Relaxed surfaces of RaSn (Cmcm)

Miller indices refer to the conventional cell with roughly a = 5.5 Å, b = 13.0 Å, c = 4.8 Å. A slab's termination, or an adsorbate's site, needn't be the most stable one. Unless it was free, the lattice is the bulk crystal's, which may come from another functional.

A (010) slab (4 Ra and 4 Sn atoms), relaxed in r2SCAN:
8
Lattice="4.8062 0 0 0 5.5155 0 0 0 25.9535" pbc="T T F"
Ra 1.202 0 8.012
Sn 3.605 2.758 8.799
Sn 1.202 2.758 10.632
Ra 3.605 0 11.506
Ra 1.202 2.758 14.447
Sn 3.605 0 15.321
Sn 1.202 0 17.155
Ra 3.605 2.758 17.942
